Relaxed structures: Sr2AlNbO6

In Sr2AlNbO6, a fraction x of the Sr atoms was replaced by Ca. Every composition used one cell of 10 atoms with 2 of these sites, and the atoms and the lattice relaxed.

Sr2AlNbO6 (Fm-3m), relaxed in TM (VASP):
{"group": "Fm-3m", "cell": {"a": 7.794}, "sites": [["Al", "4a", 0, 0, 0], ["Nb", "4b", 0, 0, 0.5], ["O", "24e", 0, 0, 0.245], ["Sr", "8c", 0.25, 0.25, 0.25]]}

Sr2AlNbO6 (Fm-3m), relaxed in B1WC (VASP):
{"group": "Fm-3m", "cell": {"a": 7.73}, "sites": [["Al", "4a", 0, 0, 0], ["Nb", "4b", 0, 0, 0.5], ["O", "24e", 0, 0, 0.2458], ["Sr", "8c", 0.25, 0.25, 0.25]]}

Sr2AlNbO6 (Fm-3m), relaxed in vdW-DF-cx (SIESTA):
{"group": "Fm-3m", "cell": {"a": 7.802}, "sites": [["Al", "4a", 0, 0, 0], ["Nb", "4b", 0, 0, 0.5], ["O", "24e", 0, 0, 0.2458], ["Sr", "8c", 0.25, 0.25, 0.25]]}

SrCaAlNbO6 (F-43m), unstable to distortion according to a learned potential, relaxed in PBEsol (our DFT code):
{"group": "F-43m", "cell": {"a": 7.711}, "sites": [["Al", "4a", 0, 0, 0], ["Ca", "4d", 0.25, 0.25, 0.75], ["Nb", "4b", 0, 0, 0.5], ["O", "24f", 0, 0, 0.245], ["Sr", "4c", 0.25, 0.25, 0.25]]}

SrCaAlNbO6 (F-43m), unstable to distortion according to a learned potential, relaxed in r2SCAN (our DFT code):
{"group": "F-43m", "cell": {"a": 7.729}, "sites": [["Al", "4a", 0, 0, 0], ["Ca", "4d", 0.25, 0.25, 0.75], ["Nb", "4b", 0, 0, 0.5], ["O", "24f", 0, 0, 0.2449], ["Sr", "4c", 0.25, 0.25, 0.25]]}

SrCaAlNbO6 (F-43m), unstable to distortion according to a learned potential, relaxed in AM05 (VASP):
{"group": "F-43m", "cell": {"a": 7.722}, "sites": [["Al", "4a", 0, 0, 0], ["Ca", "4d", 0.25, 0.25, 0.75], ["Nb", "4b", 0, 0, 0.5], ["O", "24f", 0, 0, 0.2453], ["Sr", "4c", 0.25, 0.25, 0.25]]}

SrCaAlNbO6 (F-43m), unstable to distortion according to a learned potential, relaxed in r2SCAN+D3(BJ)-ATM (our DFT code):
{"group": "F-43m", "cell": {"a": 7.713}, "sites": [["Al", "4a", 0, 0, 0], ["Ca", "4d", 0.25, 0.25, 0.75], ["Nb", "4b", 0, 0, 0.5], ["O", "24f", 0, 0, 0.2448], ["Sr", "4c", 0.25, 0.25, 0.25]]}

SrCaAlNbO6 (F-43m), unstable to distortion according to a learned potential, relaxed in TM (VASP):
{"group": "F-43m", "cell": {"a": 7.736}, "sites": [["Al", "4a", 0, 0, 0], ["Ca", "4d", 0.25, 0.25, 0.75], ["Nb", "4b", 0, 0, 0.5], ["O", "24f", 0, 0, 0.2444], ["Sr", "4c", 0.25, 0.25, 0.25]]}

SrCaAlNbO6 (F-43m), unstable to distortion according to a learned potential, relaxed in B1WC (VASP):
{"group": "F-43m", "cell": {"a": 7.677}, "sites": [["Al", "4a", 0, 0, 0], ["Ca", "4d", 0.25, 0.25, 0.75], ["Nb", "4b", 0, 0, 0.5], ["O", "24f", 0, 0, 0.2452], ["Sr", "4c", 0.25, 0.25, 0.25]]}

SrCaAlNbO6 (F-43m), unstable to distortion according to a learned potential, relaxed in vdW-DF-cx (SIESTA):
{"group": "F-43m", "cell": {"a": 7.747}, "sites": [["Al", "4a", 0, 0, 0], ["Ca", "4d", 0.25, 0.25, 0.75], ["Nb", "4b", 0, 0, 0.5], ["O", "24f", 0, 0, 0.2452], ["Sr", "4c", 0.25, 0.25, 0.25]]}

Ca2AlNbO6 (Fm-3m), unstable to distortion according to a learned potential, relaxed in AM05 (VASP):
{"group": "Fm-3m", "cell": {"a": 7.664}, "sites": [["Al", "4a", 0, 0, 0], ["Ca", "8c", 0.25, 0.25, 0.25], ["Nb", "4b", 0, 0, 0.5], ["O", "24e", 0, 0, 0.2447]]}

Ca2AlNbO6 (Fm-3m), unstable to distortion according to a learned potential, relaxed in r2SCAN+D3(BJ)-ATM (our DFT code):
{"group": "Fm-3m", "cell": {"a": 7.651}, "sites": [["Al", "4a", 0, 0, 0], ["Ca", "8c", 0.25, 0.25, 0.25], ["Nb", "4b", 0, 0, 0.5], ["O", "24e", 0, 0, 0.2442]]}

Ca2AlNbO6 (Fm-3m), unstable to distortion according to a learned potential, relaxed in TM (VASP):
{"group": "Fm-3m", "cell": {"a": 7.675}, "sites": [["Al", "4a", 0, 0, 0], ["Ca", "8c", 0.25, 0.25, 0.25], ["Nb", "4b", 0, 0, 0.5], ["O", "24e", 0, 0, 0.2438]]}

Ca2AlNbO6 (Fm-3m), unstable to distortion according to a learned potential, relaxed in B1WC (VASP):
{"group": "Fm-3m", "cell": {"a": 7.619}, "sites": [["Al", "4a", 0, 0, 0], ["Ca", "8c", 0.25, 0.25, 0.25], ["Nb", "4b", 0, 0, 0.5], ["O", "24e", 0, 0, 0.2446]]}

Ca2AlNbO6 (Fm-3m), unstable to distortion according to a learned potential, relaxed in vdW-DF-cx (SIESTA):
{"group": "Fm-3m", "cell": {"a": 7.689}, "sites": [["Al", "4a", 0, 0, 0], ["Ca", "8c", 0.25, 0.25, 0.25], ["Nb", "4b", 0, 0, 0.5], ["O", "24e", 0, 0, 0.2446]]}
